Relaxed structures: Rh(111) on HfSiO4(101) (zircon structure)

The metal film is strained to fit the substrate, and the learned potential PET-MAD placed it. DFT then relaxed the substrate's upper half and the film's two nearest planes, with the rest of the film rigid.

The substrate's slab alone (12 Hf, 48 O and 12 Si atoms), relaxed in r2SCAN+rVV10:
72
Lattice="5.5184 0 0 0.684 15.8336 0 0 0 27.1572" pbc="T T F"
O 4.933 0.012 5.5
O 1.772 3.197 5.501
O 3.321 5.29 5.5
O 5.679 8.475 5.501
O 1.71 10.568 5.5
O 4.067 13.753 5.501
Hf 0.787 1.461 5.626
Hf 4.694 6.739 5.626
Hf 3.083 12.017 5.626
O 4.683 2.662 5.895
O 3.071 7.94 5.895
O 1.46 13.218 5.895
Si 2.073 4.594 6.246
Si 0.461 9.872 6.246
Si 4.369 15.15 6.246
O 2.343 0.309 6.289
O 0.731 5.587 6.289
O 4.638 10.865 6.289
Si 4.738 2.62 7.476
Si 3.127 7.898 7.476
Si 1.516 13.176 7.476
O 0.556 1.631 7.64
O 4.463 6.909 7.64
O 2.851 12.187 7.64
O 2.191 4.507 7.919
O 0.579 9.785 7.919
O 4.486 15.063 7.919
O 3.47 2.039 8.279
O 4.924 4.003 8.279
O 1.858 7.317 8.279
O 3.313 9.281 8.279
O 5.765 12.595 8.279
O 1.701 14.559 8.279
Hf 2.064 0.515 8.593
Hf 0.452 5.793 8.593
Hf 4.359 11.071 8.593
Hf 3.125 3.814 9.654
Hf 1.514 9.092 9.654
Hf 5.421 14.37 9.654
O 0.3 0.299 9.977
O 1.755 2.265 9.977
O 4.207 5.577 9.977
O 5.662 7.543 9.977
O 2.595 10.855 9.977
O 4.05 12.821 9.977
O 1.421 5.075 10.364
O 5.328 10.353 10.364
O 3.717 15.631 10.364
O 4.656 2.681 10.62
O 3.045 7.959 10.62
O 1.433 13.237 10.62
Si 0.475 1.691 10.771
Si 4.382 6.969 10.771
Si 2.771 12.246 10.771
O 2.875 3.998 11.986
Si 1.54 4.987 12.047
O 1.264 9.276 11.986
Si 5.446 10.265 12.047
O 5.171 14.554 11.986
Si 3.835 15.543 12.047
O 0.538 1.644 12.353
O 4.445 6.921 12.353
O 2.834 12.199 12.353
Hf 4.435 2.844 12.629
Hf 2.824 8.122 12.629
Hf 1.212 13.4 12.629
O 3.449 1.109 12.783
O 0.287 4.293 12.782
O 1.838 6.387 12.783
O 4.194 9.571 12.782
O 5.745 11.665 12.783
O 2.583 14.849 12.782

The strained film alone (56 Rh atoms), relaxed in r2SCAN+rVV10:
56
Lattice="5.5184 0 0 0.684 15.8336 0 0 0 27.1572" pbc="T T F"
Rh 1.132 1.186 15.124
Rh 3.891 1.186 15.124
Rh 2.412 3.448 15.124
Rh 5.171 3.448 15.124
Rh 0.933 5.71 15.124
Rh 3.692 5.71 15.124
Rh 2.213 7.971 15.124
Rh 4.972 7.972 15.124
Rh 0.734 10.233 15.124
Rh 3.493 10.233 15.124
Rh 2.014 12.495 15.124
Rh 4.774 12.495 15.124
Rh 3.295 14.757 15.124
Rh 6.054 14.757 15.124
Rh 2.513 0.467 17.279
Rh 5.272 0.467 17.279
Rh 1.034 2.729 17.279
Rh 3.793 2.729 17.279
Rh 2.314 4.991 17.279
Rh 5.074 4.991 17.279
Rh 0.835 7.253 17.279
Rh 3.595 7.253 17.279
Rh 2.116 9.514 17.279
Rh 4.875 9.514 17.279
Rh 0.637 11.776 17.279
Rh 3.396 11.776 17.279
Rh 1.917 14.038 17.279
Rh 4.676 14.038 17.279
Rh 2.419 2.01 19.43
Rh 5.179 2.01 19.43
Rh 0.94 4.272 19.43
Rh 3.7 4.272 19.43
Rh 2.221 6.534 19.43
Rh 4.98 6.534 19.43
Rh 0.742 8.796 19.43
Rh 3.501 8.796 19.43
Rh 2.022 11.057 19.43
Rh 4.781 11.057 19.43
Rh 3.302 13.319 19.43
Rh 6.061 13.319 19.43
Rh 1.823 15.581 19.43
Rh 4.582 15.581 19.43
Rh 1.073 1.256 21.617
Rh 3.832 1.256 21.617
Rh 2.353 3.518 21.617
Rh 5.112 3.518 21.617
Rh 0.874 5.78 21.617
Rh 3.633 5.78 21.617
Rh 2.154 8.042 21.617
Rh 4.914 8.042 21.617
Rh 0.675 10.303 21.617
Rh 3.435 10.303 21.617
Rh 1.956 12.566 21.617
Rh 4.715 12.566 21.617
Rh 3.236 14.827 21.617
Rh 5.995 14.827 21.617
